Relaxed crystal structures

Ti2Cu3 (P4/nmm), relaxed in PBE:
{"group": "P4/nmm", "origin": 2, "cell": {"a": 3.153, "c": 13.992}, "sites": [["Ti", "2c", 0.25, 0.25, 0.0604], ["Ti", "2c", 0.25, 0.25, 0.646], ["Cu", "2c", 0.25, 0.25, 0.2554], ["Cu", "2c", 0.25, 0.25, 0.455], ["Cu", "2c", 0.25, 0.25, 0.8366]]}

TiNiCu (I4mm), relaxed in PBE:
{"group": "I4mm", "cell": {"a": 3.135, "c": 7.94}, "sites": [["Ti", "2a", 0, 0, 0], ["Cu", "2a", 0, 0, 0.6751], ["Ni", "2a", 0, 0, 0.3435]]}

ZrTiCu2 (P3m1), relaxed in PBE:
{"group": "P3m1", "cell": {"a": 5.093, "c": 8.456}, "sites": [["Ti", "1b", "1/3", "2/3", 0.063], ["Zr", "1b", "1/3", "2/3", 0.4348], ["Zr", "1c", "2/3", "1/3", 0.5733], ["Zr", "1c", "2/3", "1/3", 0.9572], ["Ti", "1a", 0, 0, 0.0092], ["Ti", "1a", 0, 0, 0.5126], ["Cu", "3d", 0.8297, 0.1703, 0.2581], ["Cu", "3d", 0.1711, 0.8289, 0.7612]]}

TiCuB (Cmcm), relaxed in PBE:
{"group": "Cmcm", "cell": {"a": 3.267, "b": 13.349, "c": 3.024}, "sites": [["Ti", "4c", 0, 0.4084, 0.25], ["Cu", "4c", 0, 0.2042, 0.25], ["B", "4c", 0, 0.0336, 0.25]]}

Ti4Cu5B6 (Cmmm), relaxed in PBE:
{"group": "Cmmm", "cell": {"a": 3.009, "b": 31.866, "c": 3.224}, "sites": [["Cu", "2a", 0, 0, 0], ["Cu", "4j", 0, 0.4588, 0.5], ["Cu", "4i", 0, 0.0807, 0], ["Ti", "4j", 0, 0.3713, 0.5], ["Ti", "4j", 0, 0.2087, 0.5], ["B", "4i", 0, 0.1532, 0], ["B", "4i", 0, 0.3191, 0], ["B", "4i", 0, 0.2637, 0]]}

Ti5Cu7B8 (Pmmm), relaxed in PBE:
{"group": "Pmmm", "cell": {"a": 3.011, "b": 3.222, "c": 21.1}, "sites": [["Cu", "1a", 0, 0, 0], ["Cu", "2t", 0.5, 0.5, 0.061], ["Cu", "2q", 0, 0, 0.1232], ["Cu", "2t", 0.5, 0.5, 0.1827], ["Ti", "2q", 0, 0, 0.2548], ["Ti", "2s", 0.5, 0, 0.3749], ["Ti", "1c", 0, 0, 0.5], ["B", "2t", 0.5, 0.5, 0.2914], ["B", "2r", 0, 0.5, 0.3336], ["B", "2r", 0, 0.5, 0.4172], ["B", "2t", 0.5, 0.5, 0.4586]]}

TiW2Cu2 (P4/nmm), relaxed in PBE:
{"group": "P4/nmm", "origin": 2, "cell": {"a": 3.165, "c": 14.603}, "sites": [["Cu", "2c", 0.25, 0.25, 0.043], ["Cu", "2c", 0.25, 0.25, 0.8689], ["Ti", "2c", 0.25, 0.25, 0.2292], ["W", "2c", 0.25, 0.25, 0.6624], ["W", "2c", 0.25, 0.25, 0.4436]]}

Ti3W5Cu6 (P4/mmm), relaxed in PBE:
{"group": "P4/mmm", "cell": {"a": 3.153, "c": 20.591}, "sites": [["Ti", "1a", 0, 0, 0], ["Cu", "2h", 0.5, 0.5, 0.0732], ["Cu", "2g", 0, 0, 0.1341], ["Cu", "2h", 0.5, 0.5, 0.1969], ["Ti", "2g", 0, 0, 0.2687], ["W", "2h", 0.5, 0.5, 0.345], ["W", "2g", 0, 0, 0.4219], ["W", "1d", 0.5, 0.5, 0.5]]}

Ti3W5Cu6 (P4mm), relaxed in PBE:
{"group": "P4mm", "cell": {"a": 3.168, "c": 20.25}, "sites": [["Ti", "1a", 0, 0, 0], ["Cu", "1b", 0.5, 0.5, 0.0683], ["Cu", "1a", 0, 0, 0.1314], ["Ti", "1b", 0.5, 0.5, 0.2017], ["W", "1a", 0, 0, 0.2797], ["W", "1b", 0.5, 0.5, 0.3575], ["W", "1a", 0, 0, 0.4367], ["W", "1b", 0.5, 0.5, 0.5157], ["W", "1a", 0, 0, 0.5937], ["Ti", "1b", 0.5, 0.5, 0.6715], ["Cu", "1a", 0, 0, 0.7422], ["Cu", "1b", 0.5, 0.5, 0.8053], ["Cu", "1a", 0, 0, 0.8681], ["Cu", "1b", 0.5, 0.5, 0.931]]}

TiCu3 (Pmmn), relaxed in PBE:
{"group": "Pmmn", "origin": 2, "cell": {"a": 5.433, "b": 4.323, "c": 4.44}, "sites": [["Ti", "2a", 0.25, 0.25, 0.6602], ["Cu", "2b", 0.25, 0.75, 0.3203], ["Cu", "4f", -0.0034, 0.25, 0.167]]}
